Relaxed structures: R-3m GaGeTe(0001) on F-43m ZnSe(111)B

4 cells of GaGeTe(0001) on 4 of ZnSe(111)B, with [11-20] along [10-1]; the film is strained by −1.5% and −1.5% in the plane and +1.0% along its normal. The learned potential PET-MAD placed the film on the substrate, for up to three pairs of terminations. DFT then relaxed up to 6 Å on each side of the interface, with the rest of the substrate held and the rest of the film rigid, and the same atoms of each slab alone.

The interface (16 Ga, 16 Ge, 28 Se, 16 Te and 28 Zn atoms), relaxed in r2SCAN+rVV10:
104
Lattice="7.9828 0 0 3.9914 6.9133 0 0 0 57.6" pbc="T T F"
Se 3.99 0.205 7.25
Zn 7.977 2.47 7.181
Se 2.165 3.359 7.248
Se 5.807 3.357 7.246
Zn 6.133 5.679 7.177
Zn 9.837 5.685 7.179
Se 0.002 0.001 7.292
Zn 3.992 0.012 9.696
Zn 2.005 3.452 9.696
Zn 5.976 3.452 9.694
Zn 0.001 0.002 9.778
Se 7.981 4.609 10.539
Se 1.999 1.155 10.558
Se 5.983 1.155 10.558
Se 3.99 4.605 10.558
Zn 1.996 1.152 12.997
Zn 5.987 1.152 12.997
Zn 3.991 4.609 12.997
Zn 7.983 4.609 12.997
Se 3.991 2.304 13.811
Se 7.983 2.304 13.811
Se 5.987 5.761 13.811
Se 9.979 5.761 13.811
Zn 3.991 2.304 16.256
Zn 7.983 2.304 16.256
Zn 5.987 5.761 16.256
Zn 9.979 5.761 16.256
Se 0 0 17.07
Se 3.991 0 17.07
Se 1.996 3.457 17.07
Se 5.987 3.457 17.07
Zn 0 0 19.515
Zn 3.991 0 19.515
Zn 1.996 3.457 19.515
Zn 5.987 3.457 19.515
Se 1.996 1.152 20.329
Se 5.987 1.152 20.329
Se 3.991 4.609 20.329
Se 7.983 4.609 20.329
Zn 1.996 1.152 22.773
Zn 5.987 1.152 22.773
Zn 3.991 4.609 22.773
Zn 7.983 4.609 22.773
Se 3.989 2.301 23.553
Se 5.989 5.762 23.55
Se 9.974 5.761 23.552
Se 7.981 2.303 23.677
Zn 3.995 2.172 25.974
Zn 6.1 5.825 25.972
Zn 9.867 5.829 25.973
Zn 7.994 2.313 26.142
Se 2.061 3.494 26.903
Se 5.928 3.488 26.893
Se 3.99 6.848 26.89
Se 7.981 6.91 27.005
Zn 4.002 4.617 27.924
Te 1.989 1.158 30.242
Te 6.005 1.157 30.241
Te 7.989 4.593 30.242
Te 4.003 4.611 30.557
Ga 3.995 2.175 31.599
Ga 7.986 2.301 31.579
Ga 6.108 5.825 31.602
Ga 9.873 5.821 31.599
Ge 4.011 2.303 34.022
Ge 8.002 2.31 34.009
Ge 6.013 5.771 34.025
Ge 9.992 5.77 34.023
Ge 0.022 0.007 34.845
Ge 4.013 0.007 34.845
Ge 2.017 3.464 34.845
Ge 6.009 3.464 34.845
Ga 0.02 0.006 37.267
Ga 4.012 0.006 37.267
Ga 2.016 3.462 37.267
Ga 6.008 3.462 37.267
Te 2.016 1.158 38.557
Te 6.008 1.158 38.557
Te 4.012 4.614 38.557
Te 8.003 4.614 38.557
Te 0.024 0.008 42.157
Te 4.015 0.008 42.157
Te 2.019 3.464 42.157
Te 6.011 3.464 42.157
Ga 2.019 1.16 43.447
Ga 6.011 1.16 43.447
Ga 4.015 4.616 43.447
Ga 8.006 4.616 43.447
Ge 2.018 1.159 45.868
Ge 6.009 1.159 45.868
Ge 4.013 4.616 45.868
Ge 8.005 4.616 45.868
Ge 4.014 2.312 46.706
Ge 8.006 2.312 46.706
Ge 6.01 5.768 46.706
Ge 10.001 5.768 46.706
Ga 4.02 2.308 49.126
Ga 8.012 2.308 49.126
Ga 6.016 5.765 49.126
Ga 10.007 5.765 49.126
Te 0.03 0.004 50.413
Te 4.022 0.004 50.413
Te 2.026 3.461 50.413
Te 6.017 3.461 50.413

The strained slab of R-3m GaGeTe(0001) alone (16 Ga, 16 Ge and 16 Te atoms), relaxed in r2SCAN+rVV10:
48
Lattice="7.9828 0 0 3.9914 6.9133 0 0 0 33.6" pbc="T T F"
Te 1.994 1.145 6.75
Te 5.985 1.145 6.75
Te 3.99 4.601 6.75
Te 7.981 4.601 6.75
Ga 3.988 2.296 8.039
Ga 7.979 2.296 8.039
Ga 5.983 5.753 8.039
Ga 9.975 5.753 8.039
Ge 3.998 2.303 10.463
Ge 7.989 2.303 10.463
Ge 5.994 5.759 10.463
Ge 9.985 5.759 10.463
Ge 2.004 3.456 11.289
Ge 5.995 3.456 11.289
Ge 3.999 6.912 11.289
Ge 7.991 6.912 11.289
Ga 2.002 3.454 13.711
Ga 5.994 3.454 13.711
Ga 3.998 6.911 13.711
Ga 7.99 6.911 13.711
Te 2.002 1.149 15.001
Te 5.994 1.149 15.001
Te 3.998 4.606 15.001
Te 7.99 4.606 15.001
Te 0.01 -0.001 18.601
Te 4.001 -0.001 18.601
Te 2.006 3.456 18.601
Te 5.997 3.456 18.601
Ga 2.005 1.151 19.89
Ga 5.997 1.151 19.89
Ga 4.001 4.608 19.89
Ga 7.993 4.608 19.89
Ge 2.004 1.151 22.311
Ge 5.995 1.151 22.311
Ge 3.999 4.608 22.311
Ge 7.991 4.608 22.311
Ge 4 2.304 23.15
Ge 7.992 2.304 23.15
Ge 5.996 5.76 23.15
Ge 9.988 5.76 23.15
Ga 4.006 2.3 25.57
Ga 7.998 2.3 25.57
Ga 6.002 5.757 25.57
Ga 9.993 5.757 25.57
Te 2.012 3.453 26.857
Te 6.004 3.453 26.857
Te 4.008 6.909 26.857
Te 7.999 6.909 26.857

The interface (16 Ga, 16 Ge, 28 Se, 16 Te and 28 Zn atoms), relaxed in r2SCAN+rVV10:
104
Lattice="7.9828 0 0 3.9914 6.9133 0 0 0 60.48" pbc="T T F"
Se 9.933 5.75 7.479
Zn 9.974 3.702 8.996
Zn 8.177 6.793 9.027
Zn 11.704 6.755 8.951
Se 1.98 1.144 9.552
Zn 5.991 3.458 9.906
Se 5.993 1.154 10.142
Se 3.992 4.61 10.135
Se 7.986 4.613 10.156
Zn 1.994 1.152 12.206
Zn 5.989 1.159 12.559
Zn 3.996 4.604 12.553
Zn 7.978 4.607 12.568
Se 3.991 2.304 13.283
Se 7.983 2.304 13.283
Se 5.987 5.761 13.283
Se 9.979 5.761 13.283
Zn 3.991 2.304 15.727
Zn 7.983 2.304 15.727
Zn 5.987 5.761 15.727
Zn 9.979 5.761 15.727
Se 0 0 16.542
Se 3.991 0 16.542
Se 1.996 3.457 16.542
Se 5.987 3.457 16.542
Zn 0 0 18.986
Zn 3.991 0 18.986
Zn 1.996 3.457 18.986
Zn 5.987 3.457 18.986
Se 1.996 1.152 19.801
Se 5.987 1.152 19.801
Se 3.991 4.609 19.801
Se 7.983 4.609 19.801
Zn 1.996 1.152 22.245
Zn 5.987 1.152 22.245
Zn 3.991 4.609 22.245
Zn 7.983 4.609 22.245
Se 3.991 2.304 23.06
Se 7.983 2.304 23.06
Se 5.987 5.761 23.06
Se 9.979 5.761 23.06
Zn 4.018 2.318 25.502
Zn 7.97 2.319 25.503
Zn 5.995 5.74 25.503
Zn 9.986 5.764 25.492
Se 0.023 0.012 26.315
Se 3.98 0.012 26.316
Se 2.001 3.439 26.316
Se 5.992 3.458 26.291
Zn 5.994 3.461 28.735
Zn 9.987 3.963 28.692
Zn 8.427 6.667 28.691
Zn 11.548 6.667 28.689
Se 5.997 1.21 29.714
Se 4.046 4.588 29.713
Se 7.942 4.586 29.711
Te 4.009 2.306 32.917
Te 8.031 2.307 32.918
Te 6.021 5.788 32.918
Te 10.012 5.772 32.927
Ga 0.028 0.008 34.213
Ga 4.027 0.007 34.213
Ga 2.027 3.472 34.213
Ga 6.018 3.466 34.181
Ge 0.046 0.019 36.631
Ge 4.037 0.019 36.632
Ge 2.042 3.476 36.632
Ge 6.033 3.475 36.616
Ge 2.044 1.173 37.451
Ge 6.035 1.173 37.451
Ge 4.04 4.629 37.451
Ge 8.031 4.629 37.451
Ga 2.043 1.171 39.873
Ga 6.034 1.171 39.873
Ga 4.038 4.628 39.873
Ga 8.03 4.628 39.873
Te 4.038 2.323 41.163
Te 8.03 2.323 41.163
Te 6.034 5.78 41.163
Te 10.025 5.78 41.163
Te 2.046 1.173 44.763
Te 6.037 1.173 44.763
Te 4.042 4.63 44.763
Te 8.033 4.63 44.763
Ga 4.041 2.325 46.053
Ga 8.033 2.325 46.053
Ga 6.037 5.782 46.053
Ga 10.028 5.782 46.053
Ge 4.04 2.325 48.474
Ge 8.031 2.325 48.474
Ge 6.035 5.782 48.474
Ge 10.027 5.782 48.474
Ge 0.049 0.02 49.312
Ge 4.04 0.02 49.312
Ge 2.045 3.477 49.312
Ge 6.036 3.477 49.312
Ga 0.055 0.017 51.732
Ga 4.046 0.017 51.732
Ga 2.051 3.474 51.732
Ga 6.042 3.474 51.732
Te 2.052 1.169 53.019
Te 6.044 1.169 53.019
Te 4.048 4.626 53.019
Te 8.039 4.626 53.019
